Relaxed structures: P21/c Mg3P2O8(011) on R-3c InF3(01-12)

1 cell of Mg3P2O8(011) on 2 of InF3(01-12), with [100] along [2-1-10]; the film is strained by +5.0% and −0.9% in the plane and −1.1% along its normal. The learned potential PET-MAD placed the film on the substrate, for up to three pairs of terminations. DFT then relaxed up to 6 Å on each side of the interface, with the rest of the substrate held and the rest of the film rigid, and the same atoms of each slab alone.

The interface (60 F, 20 In, 24 Mg, 64 O and 16 P atoms), relaxed in r2SCAN+rVV10:
184
Lattice="5.0827 0 0 0 11.4923 0 0 0 56" pbc="T T F"
F 1.65 5.462 7.222
F 1.65 11.208 7.222
F 3.549 3.515 8.393
F 3.549 9.261 8.393
F 4.266 0.676 8.483
F 4.266 6.422 8.483
In 2.543 5.303 8.946
In 2.543 11.05 8.946
In 5.052 2.406 9.194
In 5.052 8.152 9.194
F 1.706 1.412 9.601
F 1.706 7.158 9.601
F 0.923 4.131 9.672
F 0.923 9.877 9.672
F 3.249 5.039 10.913
F 3.249 10.785 10.913
F 4.193 2.148 11.037
F 4.193 7.894 11.037
F 0.872 0.093 12.272
F 1.653 2.967 12.276
F 0.872 5.84 12.272
F 1.653 8.713 12.276
In 0 1.875 12.877
In 2.541 4.748 12.877
In 0 7.622 12.877
In 2.541 10.495 12.877
F 3.409 0.795 13.476
F 4.215 3.668 13.476
F 3.409 6.541 13.476
F 4.215 9.414 13.476
F 0.805 1.563 14.769
F 1.736 4.436 14.769
F 0.805 7.309 14.769
F 1.736 10.182 14.769
F 3.409 2.33 16.061
F 4.215 5.204 16.061
F 3.409 8.077 16.061
F 4.215 10.95 16.061
In 0 1.25 16.661
In 2.541 4.123 16.661
In 0 6.996 16.661
In 2.541 9.87 16.661
F 1.673 0.17 17.261
F 0.868 3.043 17.261
F 1.673 5.916 17.261
F 0.868 8.789 17.261
F 4.277 0.938 18.553
F 3.347 3.811 18.553
F 4.277 6.684 18.553
F 3.347 9.557 18.553
F 1.673 1.705 19.846
F 0.868 4.579 19.846
F 1.673 7.452 19.846
F 0.868 10.325 19.846
In 5.081 0.627 20.428
In 0.003 6.365 20.436
In 2.54 9.244 20.422
In 2.534 3.494 20.469
F 4.24 2.433 20.986
F 3.418 5.287 21.026
F 3.411 11.028 21.014
F 4.181 8.136 21.051
F 0.786 0.276 22.317
F 0.808 6.04 22.329
F 1.677 8.901 22.283
F 1.824 3.254 22.418
F 3.391 1.19 23.418
F 4.086 9.742 23.518
F 4.274 3.857 23.634
F 3.425 6.713 23.576
In 4.944 0.034 24.144
In 2.537 8.477 24.095
In 0.029 5.655 24.214
In 2.601 2.861 24.356
F 0.94 1.696 24.817
F 0.854 7.478 24.752
F 1.494 10.324 24.768
F 1.671 4.61 24.939
O 3.852 0.072 25.918
F 4.172 5.319 25.991
F 3.213 8.735 25.997
O 3.429 2.579 26.362
Mg 2.271 10.323 26.583
P 3.521 1.151 27.015
O 2.135 0.656 27.461
O 0.899 9.391 27.509
Mg 4.009 4.27 27.566
O 4.499 1.12 28.129
O 0.665 3.553 28.378
O 2.518 5.292 28.511
O 0.03 5.902 28.625
P 1.109 4.881 29.012
P 0.832 9.252 29.011
Mg 1.053 1.138 29.143
Mg 3.515 6.997 29.206
O 4.473 8.869 29.423
O 1.876 8.233 29.557
O 1.273 10.584 29.711
O 2.591 1.911 30.197
Mg 3.008 9.786 30.448
O 1.18 4.742 30.56
O 5.059 1.847 30.875
P 3.626 1.454 31.25
O 3.758 6.601 31.152
O 3.593 11.409 31.435
Mg 1.431 2.995 31.58
Mg 0.374 5.826 32.033
O 3.266 8.871 32.217
P 3.253 7.338 32.414
O 3.13 2.18 32.528
O 1.827 6.936 32.797
O 0.606 4.095 33.022
Mg 3.826 10.472 33.219
O 4.273 6.893 33.478
O 0.471 9.643 33.978
O 4.957 0.528 34.104
O 2.335 11.396 34.127
Mg 3.307 1.75 34.565
P 0.606 4 34.557
Mg 0.764 7.5 34.565
P 0.927 10.997 34.573
O 1.66 2.977 35.025
O 4.282 3.601 35.005
O 1.065 5.354 35.149
O 2.337 8.104 35.655
Mg 2.789 4.524 35.911
O 0.924 10.899 36.108
O 4.784 8.066 36.329
O 3.483 1.32 36.604
P 3.36 7.657 36.716
O 3.354 6.124 36.91
Mg 1.156 9.168 37.097
Mg 0.093 0.535 37.495
O 2.984 3.58 37.678
P 2.972 2.047 37.875
O 2.849 8.382 37.989
O 1.545 1.645 38.258
O 0.324 10.296 38.483
Mg 3.544 5.181 38.68
O 3.992 1.602 38.939
O 0.189 4.352 39.439
O 2.053 6.105 39.588
O 4.676 6.729 39.565
Mg 0.482 2.209 40.026
P 0.646 5.706 40.034
Mg 3.025 7.952 40.026
P 0.324 10.201 40.018
O 1.378 9.178 40.486
O 4 9.802 40.466
O 0.784 0.063 40.61
O 2.056 2.813 41.116
Mg 2.507 10.725 41.372
O 0.643 5.608 41.569
O 4.502 2.775 41.79
O 3.202 7.521 42.065
P 3.079 2.366 42.177
O 3.073 0.833 42.371
Mg 0.874 3.877 42.558
Mg 4.879 6.721 42.979
O 2.726 9.787 43.153
P 2.687 8.254 43.335
O 2.573 3.122 43.432
O 1.249 7.86 43.69
O 0.029 4.944 43.98
Mg 3.227 11.404 44.224
O 3.696 7.774 44.403
O 4.982 10.653 44.933
O 1.735 0.929 45.112
O 4.344 1.5 45.178
Mg 2.759 2.728 45.374
P 0.111 4.915 45.523
Mg 0.203 8.497 45.462
P 0.343 0.482 45.64
O 1.258 3.994 45.996
O 0.52 6.311 46.02
O 3.821 4.462 46.058
O 1.866 9.054 46.422
Mg 2.359 5.689 46.64
O 0.407 0.335 47.149
O 4.293 9.016 47.211
P 2.837 8.611 47.578
O 2.816 7.099 47.763
Mg 0.712 10.077 47.869
O 2.311 9.4 48.779

The strained slab of P21/c Mg3P2O8(011) alone (24 Mg, 64 O and 16 P atoms), relaxed in r2SCAN+rVV10:
104
Lattice="5.0827 0 0 0 11.4923 0 0 0 36" pbc="T T F"
O 3.969 0.263 6.513
Mg 0.49 11.073 7.412
O 3.473 2.556 7.534
P 3.445 1.045 7.718
O 1.987 0.649 8.078
O 0.808 9.326 8.142
Mg 3.932 3.975 8.646
O 4.409 0.593 8.876
O 2.47 5.199 9.236
O 0.69 3.351 9.268
O 5.036 5.67 9.291
P 0.873 9.181 9.651
Mg 0.996 1.164 9.829
P 1.097 4.746 9.768
Mg 3.536 6.934 9.917
O 1.958 8.167 10.109
O 4.567 8.732 10.181
O 1.316 10.505 10.352
O 2.589 1.896 10.89
Mg 3.074 9.754 11.064
O 1.172 4.719 11.311
O 5.036 1.808 11.599
O 3.714 6.54 11.86
P 3.598 1.411 11.957
O 3.562 11.369 12.138
Mg 1.405 2.941 12.317
Mg 0.33 5.785 12.737
O 3.222 8.83 12.921
P 3.209 7.297 13.118
O 3.086 2.139 13.231
O 1.782 6.895 13.501
O 0.562 4.054 13.726
Mg 3.781 10.43 13.923
O 4.229 6.851 14.182
O 0.426 9.602 14.682
O 4.913 0.487 14.808
O 2.29 11.355 14.831
Mg 3.263 1.709 15.269
P 0.561 3.959 15.261
Mg 0.72 7.459 15.269
P 0.883 10.956 15.277
O 1.615 2.935 15.728
O 4.237 3.559 15.709
O 1.021 5.313 15.853
O 2.293 8.063 16.359
Mg 2.744 4.483 16.615
O 0.88 10.858 16.812
O 4.739 8.025 17.033
O 3.439 1.278 17.308
P 3.316 7.616 17.42
O 3.31 6.082 17.614
Mg 1.111 9.127 17.801
Mg 0.048 0.494 18.198
O 2.94 3.539 18.382
P 2.927 2.006 18.579
O 2.804 8.341 18.692
O 1.501 1.604 18.962
O 0.28 10.255 19.187
Mg 3.5 5.139 19.384
O 3.947 1.56 19.643
O 0.145 4.311 20.143
O 2.009 6.064 20.292
O 4.631 6.688 20.269
Mg 0.438 2.168 20.73
P 0.601 5.665 20.738
Mg 2.981 7.91 20.73
P 0.28 10.16 20.722
O 1.334 9.136 21.189
O 3.956 9.761 21.17
O 0.739 0.022 21.314
O 2.011 2.772 21.82
Mg 2.463 10.684 22.076
O 0.598 5.567 22.273
O 4.458 2.734 22.494
O 3.157 7.479 22.769
P 3.034 2.325 22.881
O 3.028 0.791 23.075
Mg 0.83 3.836 23.262
Mg 4.835 6.679 23.683
O 2.681 9.746 23.857
P 2.642 8.213 24.039
O 2.528 3.08 24.136
O 1.204 7.818 24.394
O 5.067 4.903 24.684
Mg 3.183 11.363 24.928
O 3.651 7.733 25.107
O 4.938 10.612 25.637
O 1.691 0.888 25.816
O 4.3 1.459 25.882
Mg 2.715 2.686 26.078
P 0.067 4.874 26.227
Mg 0.158 8.456 26.166
P 0.299 0.441 26.344
O 1.214 3.953 26.7
O 0.475 6.27 26.724
O 3.777 4.421 26.762
O 1.821 9.013 27.126
Mg 2.315 5.648 27.345
O 0.362 0.293 27.852
O 4.248 8.975 27.915
P 2.793 8.57 28.281
O 2.771 7.058 28.467
Mg 0.667 10.036 28.573
O 2.266 9.359 29.483
